Relaxed structures from a DFT study of S at the asymmetric 35.4° grain boundary (1 -4 1)/(-11 -4 5) (Σ27) in L12 Al3Sc

They can include metastable forms and reference structures, such as a clean host or a free molecule. Learned potentials proposed many of the starting structures, and made any amorphous part.

A form of the boundary (Al285S8Sc95), relaxed in r2SCAN:
388
Lattice="13.5538 0 -0.0041 -6.1608 15.6828 0.0179 1.4233 -4.0727 32.045" pbc="T T T"
Sc 6.777 0 0
Al 7.994 2.601 0.035
Sc 9.229 5.214 0.034
Al 3.095 9.746 0.445
Al -0.621 1.875 0.502
Al 0.606 4.491 0.514
Al 1.84 7.108 0.487
Al 4.327 12.361 0.455
Al 5.549 14.963 0.473
Sc 8.013 8.997 0.943
Al -4.305 11.627 0.93
Al 4.306 1.155 0.986
Sc 5.522 3.759 0.983
Al 6.77 6.381 0.961
Sc -3.061 14.237 0.962
Al -0.622 8.276 1.441
Al 0.627 10.906 1.418
Al 1.853 13.515 1.446
Al 9.236 0.438 1.461
Al 10.456 3.03 1.47
Al -1.846 5.668 1.458
Sc 4.3 7.558 1.905
Al 5.554 10.156 1.917
Sc 6.79 12.791 1.915
Al -5.528 15.402 1.943
Sc 1.835 2.318 1.971
Al 3.077 4.919 2.013
Al 9.231 6.823 2.396
Al -3.063 9.446 2.367
Al -1.813 12.062 2.377
Al -0.611 14.695 2.439
Al 6.764 1.611 2.46
Al 7.967 4.198 2.458
Al 1.844 8.759 2.806
Sc 3.086 11.342 2.843
Sc 11.719 0.865 2.927
Al -0.625 3.487 2.936
Sc 0.601 6.105 2.913
Al 4.314 13.94 2.9
Al 6.768 7.968 3.347
Al 8.005 10.588 3.299
Al -4.28 13.228 3.346
Al 4.299 2.694 3.427
Al 5.566 5.392 3.364
Al 3.09 0.152 3.466
Sc 10.442 4.669 3.815
Sc -0.629 9.883 3.825
Al 9.208 2.032 3.899
Al -1.82 7.253 3.912
Al 0.661 12.468 3.92
Sc 1.845 15.088 3.867
Al 3.049 6.602 4.278
Al 4.274 9.132 4.311
Al 5.516 11.685 4.291
Al 6.783 14.36 4.325
Al 0.664 1.321 4.433
Al 1.739 3.905 4.468
Sc 9.29 8.433 4.714
Al -3.07 11.043 4.719
Sc -1.808 13.592 4.804
Al 5.552 0.572 4.89
Al 8.021 5.856 4.866
Sc 6.683 3.247 5.007
Al 0.688 7.835 5.186
Al 10.436 -0.161 5.312
Al 11.767 2.57 5.329
Al 1.852 10.328 5.289
Al 4.145 4.457 5.434
Al -0.715 5.16 5.379
Al 3.101 12.889 5.366
Al 6.765 9.535 5.649
Sc 8.018 12.188 5.634
Sc 5.468 6.966 5.895
Al -4.244 14.822 5.919
Sc 3.171 1.812 6.074
Al 9.208 3.629 6.181
Al 7.952 0.981 6.309
Al -0.613 11.27 6.278
Al 10.431 6.178 6.411
Al 0.704 14.012 6.371
Al -1.796 8.717 6.536
Al 5.517 13.053 6.627
Sc 12.932 0.191 6.724
Sc 2.053 5.74 6.852
Al 0.353 3.357 7.015
Al 9.287 10.124 6.954
Sc 4.241 10.3 6.955
Al 4.505 -0.647 7.216
Al 8.177 7.632 7.167
Al -3.044 12.655 7.318
Al 10.442 1.713 7.445
Al 7.273 5.216 7.492
S 3.68 7.683 7.545
S 0.389 7.756 7.474
Al 1.894 11.896 7.666
Al 4.951 3.927 7.781
Sc 9.434 -0.95 7.928
Al 6.838 10.777 8.008
Al 7.936 13.226 8.335
Sc -0.998 5.867 8.414
S 0.438 1.468 8.585
Al 10.105 4.243 8.609
Al -0.498 12.372 8.619
S 5.867 14.454 8.556
Sc 7.621 2.708 8.663
Al -2.426 10.468 8.804
Al 4.963 1.345 8.852
Sc 2.368 -0.195 9.016
Al 6.217 7.613 8.994
Al 3.808 6.147 9.305
Al 8.696 9.152 9.254
Al 1.345 4.629 9.466
Sc 0.144 9.42 9.521
Al -1.165 3.189 9.593
Sc 4.978 12.399 9.561
Al 7.355 0.098 9.8
Al 2.745 10.655 9.75
Al 9.926 1.563 9.908
Al -2.349 7.956 9.945
Al 4.96 -1.241 9.996
Sc 8.739 6.406 9.997
Al 6.263 4.934 10.117
Al -3.59 12.751 10.143
Sc 3.78 3.486 10.409
Al 5.127 9.699 10.43
Al 7.54 11.354 10.491
Sc 12.413 0.372 10.575
Al 1.377 2.005 10.733
Al 2.573 8.245 10.768
Sc 1.319 13.075 10.835
Al 9.875 -1.074 10.948
Al 0.15 6.818 10.888
Al 11.203 5.325 11.021
Al 8.75 3.776 11.137
Al -1.139 11.593 11.177
Al 6.256 2.278 11.274
Al 3.762 0.806 11.438
Sc -3.584 10.15 11.487
Al 1.284 -0.743 11.648
Al 7.516 8.602 11.585
Sc 5.073 7.105 11.674
Al 2.566 5.649 11.878
Al 6.211 13.465 11.916
Sc 0.113 4.164 12.027
Al 3.743 11.929 12.041
Al 11.202 2.622 12.132
Al 1.309 10.437 12.146
Al -1.111 8.967 12.304
Al 6.247 -0.398 12.402
Sc 8.683 1.145 12.364
Al 9.974 7.454 12.484
Al 7.51 5.949 12.61
Sc -2.398 13.807 12.602
Al 5.046 4.466 12.791
Al -4.84 12.318 12.848
Al 2.584 3.004 13.016
Sc 6.241 10.797 12.989
Al 0.073 1.461 13.115
Al 3.769 9.302 13.101
Al 11.177 -0.023 13.277
Al 8.685 -1.556 13.41
Al -1.145 6.323 13.441
Sc 1.318 7.795 13.354
Al 0.096 12.647 13.548
Sc 9.957 4.794 13.588
Al 7.483 3.307 13.747
Al -2.351 11.155 13.789
Sc 5.027 1.798 13.884
Al 2.543 0.317 14.048
Al 8.716 9.641 13.965
Al 6.243 8.141 14.1
Sc 13.64 -1.194 14.261
Al 3.788 6.638 14.271
Al 1.327 5.146 14.448
Al 5.005 12.986 14.43
Al -1.14 3.643 14.572
Sc 2.546 11.484 14.605
Al 9.948 2.138 14.728
Al 0.092 9.991 14.736
Al 7.475 0.63 14.88
Sc -2.366 8.492 14.914
Al 5.021 -0.861 15.018
Al 8.725 6.98 15.049
Sc 6.263 5.482 15.196
Al -3.597 13.336 15.221
Al 3.795 3.988 15.381
Al 7.484 11.824 15.404
Sc 1.322 2.483 15.548
Al 5.01 10.329 15.564
Al 12.403 0.974 15.693
Al 2.566 8.822 15.72
Sc 9.93 -0.524 15.87
Al 0.084 7.323 15.885
Al 7.484 -2.02 16.025
Al -2.374 5.821 16.025
Al 8.723 4.32 16.165
Sc -1.124 12.167 16.18
Al 6.241 2.821 16.329
Al -3.596 10.669 16.356
Al 3.796 1.314 16.485
Sc 7.485 9.159 16.501
Al 1.323 -0.181 16.646
Al 5.011 7.655 16.669
Al 12.404 -1.693 16.828
Sc 2.544 6.161 16.853
Al 0.081 4.663 17.001
Al 3.786 12.504 17.031
Sc 11.173 3.151 17.136
Al 1.332 11.013 17.169
Al 8.715 1.652 17.313
Al -1.141 9.505 17.322
Sc 6.26 0.159 17.445
Al 9.947 8 17.478
Al 3.802 -1.343 17.62
Al 7.479 6.497 17.601
Al 5.019 5.005 17.778
Sc -4.833 12.837 17.789
Al 2.563 3.502 17.949
Al 6.263 11.326 18.002
Al 0.091 2.001 18.084
Sc 3.78 9.845 18.165
Al 11.158 0.488 18.26
Al 1.323 8.336 18.303
Al 8.711 -1.004 18.502
Sc -1.15 6.849 18.462
Al 9.952 5.32 18.608
Al 0.121 13.199 18.639
Sc 7.489 3.848 18.696
Al -2.37 11.666 18.772
Al 5.037 2.341 18.949
Al 8.733 10.182 18.935
Al 6.223 8.639 19.034
Sc 2.566 0.846 19.06
Al 13.647 -0.675 19.202
Al 3.761 7.177 19.258
Sc 11.205 -2.164 19.447
Al 1.297 5.694 19.439
Al -1.168 4.188 19.566
Al 2.559 12.041 19.647
Al 9.917 2.675 19.746
Sc 0.124 10.498 19.686
Al 7.498 1.206 19.903
Al -2.395 9.021 19.917
Al 5.064 -0.286 20.009
Sc 8.694 7.479 20.023
Al 2.596 -1.822 20.134
Al 6.24 5.994 20.172
Sc 3.734 4.538 20.376
Al 7.523 12.386 20.402
Al 1.291 3.041 20.464
Sc 12.39 1.493 20.562
Al 5.045 10.837 20.612
Al 2.551 9.365 20.775
Al 9.945 0.05 20.872
Al 0.057 7.867 20.912
Al -2.397 6.318 21.029
Al -1.068 12.717 21.101
Sc 7.488 -1.432 21.214
Al 8.657 4.825 21.162
Al 6.233 3.398 21.282
Al 7.429 9.638 21.316
Sc -3.607 11.271 21.475
Al 1.267 0.288 21.559
Al 3.68 1.944 21.62
Sc 5.026 8.157 21.641
Al 12.397 -1.108 21.906
Al 2.543 6.709 21.932
Al 10.007 -2.798 22.035
Al 11.156 3.687 22.104
Sc 0.067 5.237 22.052
Al -1.119 10.08 22.141
Al 1.451 11.544 22.25
Al 6.062 0.988 22.299
Sc 3.828 -0.756 22.489
Sc 8.663 2.223 22.529
Al 9.972 8.454 22.457
Al 7.461 7.013 22.583
Al 4.999 5.496 22.744
Al 0.111 2.491 22.796
Sc 6.438 11.837 23.034
Al 2.59 4.03 23.056
Al 11.233 1.175 23.246
Al 3.844 10.297 23.197
Al 9.305 -0.73 23.43
Al -1.298 7.4 23.441
Sc 1.186 8.935 23.387
S 2.94 -2.811 23.493
S 8.369 10.175 23.464
Sc 9.805 5.776 23.636
Al 0.871 -1.583 23.714
Al 1.969 0.866 24.041
Sc -0.628 12.593 24.122
Al 3.856 7.716 24.268
Al 6.913 -0.253 24.383
S 5.127 3.959 24.505
S 8.418 3.887 24.575
Al 1.534 6.427 24.558
Al -1.635 9.93 24.604
Al 11.851 -1.012 24.732
Al 4.302 12.29 24.834
Al 0.63 4.011 24.882
Al 8.454 8.286 25.034
Sc 4.565 1.343 25.094
Al -0.48 1.518 25.095
Sc 6.753 5.903 25.198
Sc -4.126 11.452 25.325
Al 3.29 -1.41 25.423
Al 10.603 2.926 25.514
Al -1.624 5.465 25.638
Al 8.103 -2.369 25.678
Al 0.855 10.662 25.74
Al 9.42 0.373 25.772
Al -0.401 8.014 25.868
Sc 5.635 9.83 25.975
Al 13.051 -3.179 26.131
Sc 3.339 4.677 26.154
Sc 0.789 -0.546 26.415
Al 2.042 2.108 26.401
Al 4.662 7.185 26.615
Al 5.705 -1.246 26.683
Al 9.521 6.483 26.671
Al -2.96 9.073 26.721
Al -1.629 11.804 26.738
Al 6.955 1.315 26.761
Al 8.119 3.808 26.863
Sc 2.124 8.395 27.043
Sc 10.615 -1.949 27.245
Al 0.786 5.787 27.183
Al 3.255 11.071 27.159
Al 11.877 0.599 27.331
Sc -0.483 3.21 27.335
Al 7.068 7.738 27.581
Al 8.143 10.322 27.616
Al 2.023 -2.717 27.725
Al 4.533 2.51 27.739
Al 3.29 -0.042 27.758
Al 5.757 5.041 27.772
Al 8.146 -0.825 28.13
Al 10.627 4.39 28.138
Sc 6.962 -3.445 28.183
Sc 9.435 1.76 28.225
Sc -1.635 6.974 28.234
Al -0.402 9.611 28.151
Al 4.507 8.949 28.623
Al 5.717 11.491 28.584
Al 13.087 -1.585 28.704
Al 2.039 3.675 28.702
Al 3.24 6.251 28.686
Al 0.801 1.055 28.751
Al 4.493 -2.297 29.149
Sc 8.205 5.538 29.136
Al 9.431 8.156 29.114
Sc -2.912 10.778 29.122
Sc 5.721 0.301 29.206
Al 6.963 2.884 29.243
Al 9.418 -3.052 29.61
Al 0.839 7.445 29.591
Al 2.043 10.032 29.589
Al 10.62 -0.419 29.672
Al 11.87 2.197 29.682
Al -0.424 4.82 29.654
Al 5.73 6.724 30.036
Al 14.335 -3.759 30.106
Sc 2.017 -1.148 30.135
Al 3.253 1.487 30.133
Sc 4.506 4.085 30.144
Sc 6.972 9.324 30.079
Al 6.954 -1.872 30.604
Al 8.18 0.737 30.632
Al 9.429 3.367 30.609
Al 10.653 5.975 30.592
Al -1.649 8.613 30.579
Al -0.429 11.204 30.589
Sc 11.868 -2.594 31.087
Al 13.112 0.015 31.12
Sc 0.793 2.646 31.107
Al 2.037 5.262 31.089
Sc 3.285 7.884 31.067
Al 4.501 10.488 31.064
Al 8.201 7.152 31.535
Al 9.428 9.768 31.547
Al 3.258 -3.321 31.576
Al 4.48 -0.718 31.595
Al 5.711 1.897 31.604
Al 6.967 4.535 31.562
Al -1.657 3.769 32.045
Sc -0.423 6.429 32.016
Al 0.812 9.042 32.014

A form of the boundary (Al285S8Sc95), relaxed in r2SCAN:
388
Lattice="13.5538 0 -0.0104 -6.1608 15.6828 0.0094 1.2319 -4.219 32.0739" pbc="T T T"
Al 7.991 2.605 0.027
Sc 9.227 5.211 0.035
Al -3.08 7.841 0.009
Al -0.622 1.88 0.491
Al 0.607 4.494 0.496
Al 1.837 7.115 0.48
Al 3.094 9.742 0.453
Al 4.328 12.359 0.463
Al 5.556 14.965 0.474
Al -4.302 11.627 0.936
Al 4.307 1.155 0.982
Sc 5.521 3.763 0.979
Al 6.767 6.38 0.961
Sc 8.011 9 0.952
Sc -3.059 14.233 0.964
Al -1.858 5.669 1.445
Al -0.626 8.289 1.433
Al 0.627 10.899 1.428
Al 1.858 13.513 1.444
Al 9.242 0.443 1.453
Al 10.454 3.035 1.464
Sc 1.836 2.321 1.95
Sc 4.299 7.546 1.897
Al 5.553 10.156 1.923
Sc 6.798 12.793 1.929
Al 3.073 4.917 2.003
Al -5.519 15.4 1.959
Al 9.226 6.823 2.394
Al -3.058 9.455 2.373
Al -1.807 12.056 2.392
Al -0.601 14.695 2.436
Al 6.764 1.616 2.456
Al 7.959 4.203 2.466
Al 1.821 8.735 2.843
Sc 11.721 0.866 2.914
Al -0.629 3.489 2.905
Sc 0.581 6.1 2.873
Sc 3.088 11.336 2.851
Al 4.335 13.944 2.904
Al 8.008 10.591 3.314
Al 3.103 0.149 3.445
Al 4.292 2.701 3.425
Al 5.54 5.391 3.38
Al 6.758 7.958 3.357
Al -4.273 13.23 3.369
Sc 10.441 4.672 3.818
Sc 1.879 15.113 3.841
Al 9.214 2.045 3.891
Al -1.855 7.268 3.858
Sc -0.613 9.879 3.873
Al 0.68 12.489 3.919
Al 3.019 6.581 4.266
Al 4.3 9.132 4.286
Al 5.526 11.706 4.305
Al 0.67 1.303 4.389
Al 6.792 14.377 4.373
Al 1.688 3.898 4.482
Sc 9.266 8.439 4.712
Al -3.048 11.032 4.765
Sc -1.781 13.592 4.807
Al 5.579 0.576 4.876
Al 7.988 5.852 4.884
Sc 6.672 3.25 5.014
Al 10.494 -0.112 5.346
Al 11.771 2.568 5.286
Al 0.599 7.714 5.252
Al 1.896 10.323 5.25
Al 3.15 12.95 5.31
Al 4.094 4.444 5.448
Al -0.713 5.246 5.386
Al 6.765 9.529 5.655
Sc 8.021 12.158 5.664
Sc 5.405 6.981 5.935
Al -4.237 14.757 5.855
Sc 3.137 1.763 6.114
Al 9.21 3.615 6.193
Al 7.997 0.997 6.289
Al -0.581 11.405 6.309
Al 0.754 14.057 6.343
Al 10.382 6.192 6.382
Al -1.859 8.659 6.455
Al 5.538 13.122 6.645
Sc 13.046 0.314 6.818
Sc 1.979 5.769 6.864
Sc 4.246 10.346 6.91
Al 0.158 3.4 7.037
Al 9.335 10.123 7.008
Al 4.566 -0.644 7.178
Al 8.156 7.627 7.166
Al -2.918 12.606 7.405
Al 10.551 1.77 7.52
Al 7.223 5.209 7.519
S 3.473 7.821 7.455
Al 2.088 12.085 7.648
Sc 0.926 9.161 7.654
Al 4.903 3.919 7.779
Sc 9.475 -0.888 7.949
S 1.361 1.685 8.021
Al 6.814 10.749 8.021
Sc -1.124 5.784 8.401
Al 7.934 13.15 8.373
S 5.957 14.5 8.6
Sc 7.532 2.666 8.657
Al 9.98 4.242 8.651
Al -2.249 10.26 8.831
Al 4.932 1.269 8.902
Al -0.148 11.789 8.884
Sc 2.435 -0.387 8.96
S 0.989 7.039 8.977
Al 6.221 7.574 9.014
Al 3.85 6.173 9.201
Al 8.672 9.094 9.269
Al 1.226 4.441 9.425
Al -1.303 3.01 9.517
Sc 4.914 12.402 9.54
Al 2.522 10.659 9.729
Al 7.269 0.014 9.791
Al 9.777 1.491 9.925
Al -1.205 14.178 9.928
Sc 8.645 6.348 10.048
Al -2.431 7.861 10.041
Al 6.192 4.877 10.15
Al -3.625 12.612 10.171
Sc 3.677 3.445 10.381
Al 4.996 9.669 10.399
Al 1.174 1.8 10.545
Al 7.47 11.281 10.511
Sc 12.219 0.292 10.697
Al 2.438 8.215 10.76
Al 9.787 -1.149 10.978
Al 11.107 5.199 11.002
Sc 1.252 13.05 10.979
Al -0.081 6.71 11.053
Al 8.618 3.701 11.164
Al 6.16 2.215 11.283
Al -1.214 11.476 11.268
Al 3.676 0.711 11.396
Sc -3.669 10.055 11.525
Al 1.194 -0.836 11.585
Al 7.402 8.547 11.574
Sc 4.951 7.054 11.656
Al 2.444 5.578 11.851
Al 6.114 13.384 11.932
Sc 0.005 4.007 11.983
Al 3.656 11.844 12.034
Al 1.187 10.33 12.131
Al 11.066 2.54 12.153
Al -1.201 8.881 12.319
Al 6.13 -0.458 12.398
Sc 8.571 1.055 12.392
Al 9.869 7.373 12.515
Al 7.398 5.883 12.632
Sc -2.485 13.734 12.606
Al 4.928 4.399 12.783
Al 2.462 2.883 12.947
Al -4.929 12.237 12.862
Sc 6.139 10.718 12.997
Al -0.028 1.367 13.121
Al 3.681 9.221 13.141
Al 11.058 -0.121 13.325
Sc 1.226 7.712 13.36
Al 8.59 -1.631 13.456
Al -1.244 6.205 13.511
Sc 9.848 4.715 13.598
Al -0.003 12.578 13.593
Al 7.369 3.232 13.757
Al -2.471 11.077 13.826
Sc 4.911 1.721 13.879
Al 2.442 0.232 14.037
Al 8.611 9.561 13.993
Al 6.14 8.066 14.118
Sc 13.55 -1.276 14.259
Al 3.686 6.558 14.266
Al 1.233 5.05 14.425
Al 4.911 12.9 14.451
Al -1.243 3.551 14.575
Sc 2.45 11.396 14.612
Al 9.836 2.059 14.744
Al -0.001 9.896 14.757
Al 7.359 0.556 14.9
Sc -2.472 8.405 14.94
Al 4.916 -0.936 15.03
Al 8.616 6.896 15.078
Sc 6.151 5.405 15.213
Al -3.7 13.255 15.234
Al 3.686 3.901 15.371
Al 7.378 11.742 15.419
Sc 1.224 2.397 15.535
Al 4.912 10.238 15.582
Al 12.304 0.888 15.696
Al 2.471 8.738 15.739
Sc 9.824 -0.607 15.885
Al -0.011 7.233 15.9
Al 7.381 -2.105 16.028
Al 11.077 5.737 16.037
Al 8.636 4.23 16.173
Sc -1.199 12.071 16.188
Al 6.154 2.726 16.334
Al -3.679 10.576 16.377
Al 3.713 1.226 16.491
Sc 7.401 9.066 16.538
Al 1.247 -0.278 16.653
Al 4.939 7.563 16.702
Al 12.325 -1.792 16.839
Sc 2.474 6.058 16.86
Al 0.009 4.567 16.995
Al 3.708 12.4 17.043
Sc 11.097 3.059 17.133
Al 1.266 10.908 17.173
Al 8.626 1.568 17.316
Al -1.211 9.405 17.329
Sc 6.175 0.068 17.461
Al 9.868 7.913 17.498
Al 3.713 -1.436 17.622
Al 7.392 6.414 17.648
Al 4.938 4.906 17.807
Sc -4.925 12.74 17.813
Al 2.485 3.397 17.955
Al 6.183 11.232 18.036
Al 0.014 1.903 18.08
Al 11.096 0.386 18.247
Sc 3.714 9.743 18.194
Al 1.256 8.232 18.315
Al 8.628 -1.114 18.48
Sc -1.223 6.749 18.475
Al 9.869 5.259 18.561
Al 0.035 13.095 18.617
Sc 7.399 3.752 18.713
Al -2.433 11.585 18.748
Al 4.944 2.243 18.932
Al 8.653 10.097 18.952
Sc 2.486 0.746 19.076
Al 6.163 8.58 19.126
Al 13.554 -0.773 19.21
Al 3.697 7.065 19.29
Al 1.227 5.581 19.441
Sc 11.11 -2.27 19.467
Al -1.244 4.09 19.558
Sc 0.054 10.409 19.681
Al 2.495 11.922 19.675
Al 9.826 2.583 19.754
Al 7.438 1.133 19.942
Al -2.441 8.924 19.92
Al 4.969 -0.38 20.039
Al 2.51 -1.921 20.141
Sc 8.62 7.457 20.09
Al 6.181 5.886 20.222
Sc 3.674 4.409 20.417
Sc 12.294 1.409 20.548
Al 1.223 2.916 20.499
Al 7.431 12.3 20.488
Al 4.949 10.753 20.677
Al 9.839 -0.012 20.805
Al 2.465 9.249 20.79
Al 0.007 7.763 20.909
Al 8.706 4.754 21.02
Sc 7.372 -1.586 21.094
Al -2.482 6.264 21.071
Al -1.162 12.612 21.095
Al 6.187 3.248 21.313
Sc -3.594 11.172 21.376
Al 7.451 9.664 21.528
Al 1.155 0.183 21.562
Al 3.629 1.795 21.674
Sc 4.948 8.018 21.692
Al 12.25 -1.149 21.902
Al 2.433 6.586 21.923
Al 11.056 3.603 22.032
Sc -0.02 5.116 22.025
Al 9.83 -2.714 22.145
Al -1.152 9.973 22.148
Al 6.103 0.805 22.344
Al 1.356 11.449 22.282
Sc 3.711 -0.938 22.533
Al 7.399 7.023 22.648
Al 9.927 8.454 22.556
Al -0.047 2.37 22.804
Al 4.775 5.291 22.872
Al 2.404 3.89 23.059
S 7.636 4.425 23.096
Sc 6.19 11.85 23.113
Al 8.772 -0.326 23.189
Al 10.874 1.204 23.242
Al 3.693 10.195 23.171
Al -1.355 7.222 23.422
Sc 1.093 8.798 23.416
S 2.668 -3.036 23.473
Al 0.691 -1.686 23.7
Sc 9.749 5.68 23.672
Al 1.811 0.715 24.052
S 7.264 9.779 24.052
Sc -0.85 12.352 24.124
Al 3.722 7.545 24.294
Al 6.537 -0.621 24.424
Sc 7.699 2.303 24.419
S 5.152 3.643 24.618
Al 1.402 6.254 24.554
Al -1.926 9.693 24.553
Al 11.543 -1.142 24.668
Al 0.469 3.837 24.907
Al 4.059 12.108 24.895
Al 8.467 8.063 25.036
Al -0.71 1.34 25.065
Sc 4.379 1.118 25.163
Sc 6.646 5.695 25.209
Sc -4.421 11.15 25.255
Al 3.087 -1.658 25.428
Al 10.484 2.805 25.618
Al 7.871 -2.593 25.73
Al -1.757 5.272 25.691
Al 9.206 0.059 25.764
Al 0.628 10.467 25.784
Al -0.585 7.849 25.88
Sc 5.488 9.7 25.959
Sc 3.22 4.483 26.138
Al 12.862 -3.293 26.218
Sc 0.604 -0.695 26.409
Al 1.86 1.934 26.418
Al 4.531 7.019 26.625
Al 9.338 6.218 26.687
Al -1.869 11.576 26.726
Al 5.475 -1.487 26.763
Al 6.729 1.14 26.823
Al 8.026 3.749 26.821
Al -3.146 8.896 26.787
Sc 1.953 8.213 27.059
Al 0.637 5.612 27.189
Al 3.046 10.887 27.197
Sc 10.405 -2.128 27.265
Al 11.673 0.432 27.308
Sc -0.641 3.024 27.361
Al 6.937 7.566 27.591
Al 1.833 -2.913 27.7
Al 7.955 10.161 27.684
Al 3.099 -0.242 27.768
Al 4.324 2.332 27.787
Al 5.606 4.882 27.807
Sc 6.746 -3.649 28.232
Al 7.945 -1.025 28.154
Sc 9.238 1.585 28.2
Al 10.48 4.196 28.215
Al -0.589 9.419 28.182
Sc -1.816 6.791 28.255
Al 4.333 8.762 28.648
Al 5.522 11.315 28.628
Al 12.898 -1.766 28.704
Al 1.867 3.506 28.716
Al 3.085 6.073 28.693
Al 0.617 0.872 28.759
Al 4.29 -2.48 29.169
Sc 5.537 0.128 29.222
Al 6.804 2.729 29.23
Sc 8.044 5.364 29.2
Al 9.253 7.975 29.168
Sc -3.096 10.598 29.159
Al 9.226 -3.231 29.637
Al 0.666 7.261 29.607
Al 1.861 9.848 29.617
Al 10.432 -0.593 29.681
Al 11.683 2.009 29.7
Al -0.601 4.641 29.679
Al 14.144 -3.936 30.114
Sc 1.827 -1.33 30.144
Al 3.072 1.308 30.15
Al 5.552 6.546 30.07
Sc 6.789 9.143 30.123
Sc 4.325 3.918 30.176
Al 6.767 -2.05 30.629
Al 7.998 0.565 30.645
Al 9.251 3.174 30.64
Al 10.482 5.795 30.628
Al -1.829 8.429 30.609
Al -0.617 11.02 30.62
Sc 11.683 -2.77 31.109
Al 12.927 -0.163 31.137
Sc 0.614 2.464 31.121
Al 1.858 5.083 31.112
Sc 3.104 7.701 31.094
Al 4.318 10.309 31.091
Al 3.069 -3.501 31.599
Al 4.297 -0.895 31.609
Al 5.531 1.722 31.62
Al 6.788 4.349 31.593
Al 8.018 6.97 31.576
Al 9.247 9.584 31.582
Sc -0.602 6.252 32.038
Al 0.634 8.859 32.046
Sc 8.009 -4.219 32.064

The guest in the perfect crystal (Al108SSc36), relaxed in r2SCAN:
145
Lattice="14.7345 0 0 -5.6671 13.6011 0 4.5337 6.8005 12.2598" pbc="T T T"
Sc 0.04 0.035 0.013
Al 2.861 0.581 0.003
Sc 5.686 1.146 0.002
Al 8.52 1.706 0.016
Sc 11.355 2.319 0.014
Al -0.544 2.864 -0.001
Sc 2.285 3.406 0.009
Al 5.113 3.964 0.011
Sc 7.948 4.54 0.008
Al 10.775 5.131 0.005
Sc -1.131 5.684 0.01
Al 1.697 6.226 0
Sc 4.534 6.771 0.014
Al 7.389 7.368 0.038
Sc 10.209 7.954 0.002
Al -1.703 8.508 0.011
Sc 1.109 9.055 0.015
Al 9.635 10.786 0.015
Sc -2.262 11.346 0.007
Al 0.563 11.919 0.038
Al 6.332 13.179 0.115
Al 3.914 9.553 0.318
Al 6.818 2.837 2.047
Al 9.641 3.417 2.049
Al 6.245 5.669 2.048
Al 9.081 6.249 2.049
Al 8.496 9.091 2.025
Al 11.334 9.649 2.047
Al -0.565 10.209 2.049
Al 5.125 11.367 2.044
Al 7.956 11.904 2.032
Al -3.951 12.476 2.049
Al -1.122 13.049 2.048
Al 1.728 13.604 2.024
Al 4.531 14.188 2.031
Al 13.074 1.19 2.071
Al 1.155 1.72 2.056
Al 3.984 2.274 2.051
Al 12.481 3.993 2.057
Al 0.577 4.545 2.055
Al 3.415 5.096 2.053
Al 11.905 6.817 2.051
Al -0.006 7.377 2.053
Al 2.799 7.88 2.089
Al 5.709 8.488 2.057
Al 2.243 10.8 2.057
Sc 11.337 2.281 4.082
Al 14.18 2.849 4.116
Sc 2.282 3.415 4.093
Al 5.112 3.975 4.097
Sc 7.945 4.547 4.086
Al 10.777 5.119 4.087
Sc 13.613 5.685 4.094
Al 1.709 6.244 4.122
Sc 4.551 6.807 4.09
Al 7.385 7.379 4.087
Sc 10.211 7.945 4.087
Al 13.041 8.512 4.097
Sc 1.136 9.082 4.091
Al 3.979 9.647 4.056
Sc 6.816 10.215 4.079
Al 9.646 10.775 4.076
Sc -2.255 11.348 4.087
Al 0.574 11.919 4.087
Sc 3.411 12.486 4.079
Al 6.242 13.043 4.052
Sc 9.082 13.607 4.082
Al -2.816 14.18 4.087
Sc 0.009 14.745 4.087
Al 2.839 15.313 4.076
Al 9.635 3.409 6.124
Al 12.445 3.999 6.115
Al 15.327 4.568 6.129
Al 3.424 5.105 6.14
Al 6.25 5.677 6.124
Al 9.079 6.249 6.124
Al 11.929 6.804 6.149
Al 14.734 7.388 6.14
Al 2.873 7.987 6.101
Al 5.688 8.52 6.117
Al 8.518 9.075 6.122
Al 11.351 9.639 6.127
Al -0.56 10.218 6.124
Al 2.28 10.792 6.116
Al 5.111 11.346 6.118
Al 7.948 11.896 6.12
Al 10.778 12.47 6.124
Al -1.121 13.049 6.124
Al 1.704 13.619 6.122
Al 4.528 14.177 6.12
Al 7.334 14.682 6.085
Al 10.242 15.291 6.115
Al -1.705 15.893 6.148
Al 1.133 16.451 6.127
Al 8.449 16.355 7.856
Al 10.765 5.119 8.134
Al 16.534 6.378 8.058
Al 11.922 14.171 8.134
Sc 7.939 4.546 8.165
Sc 4.574 6.836 8.161
Al 7.394 7.382 8.169
Sc 10.219 7.946 8.171
Al 13.054 8.508 8.157
Sc 1.154 9.118 8.16
Al 3.989 9.664 8.174
Sc 6.817 10.207 8.163
Al 9.646 10.765 8.162
Sc 12.481 11.342 8.165
Al 0.574 11.931 8.169
Sc 3.403 12.485 8.164
Al 6.23 13.026 8.173
Sc 9.067 13.572 8.158
Sc 0.008 14.754 8.171
Al 2.83 15.31 8.162
Sc 5.643 15.854 8.157
Al -0.565 17.587 8.156
Sc 13.681 5.607 8.271
Sc 11.252 17.048 8.27
Al 6.294 5.706 10.216
Al 9.102 6.232 10.216
Al 11.924 6.833 10.216
Al 14.738 7.578 10.217
Al 2.865 7.982 10.216
Al 5.688 8.53 10.216
Al 8.521 9.073 10.216
Al 11.371 9.625 10.216
Al 14.184 10.274 10.217
Al 2.291 10.797 10.216
Al 5.111 11.348 10.217
Al 7.93 11.892 10.216
Al 10.772 12.389 10.216
Al 13.589 13.064 10.217
Al 1.702 13.62 10.217
Al 4.531 14.16 10.216
Al 7.333 14.678 10.217
Al 10.415 15.044 10.215
Al 13.059 15.9 10.216
Al 1.115 16.463 10.217
Al 3.897 16.972 10.217
Al 8.907 17.037 10.217
Al 6.486 17.664 10.215
Al 12.66 18.783 10.215
S 10.127 18.898 10.223
Sc 11.249 17.047 12.161
Sc 8.01 19.206 12.162
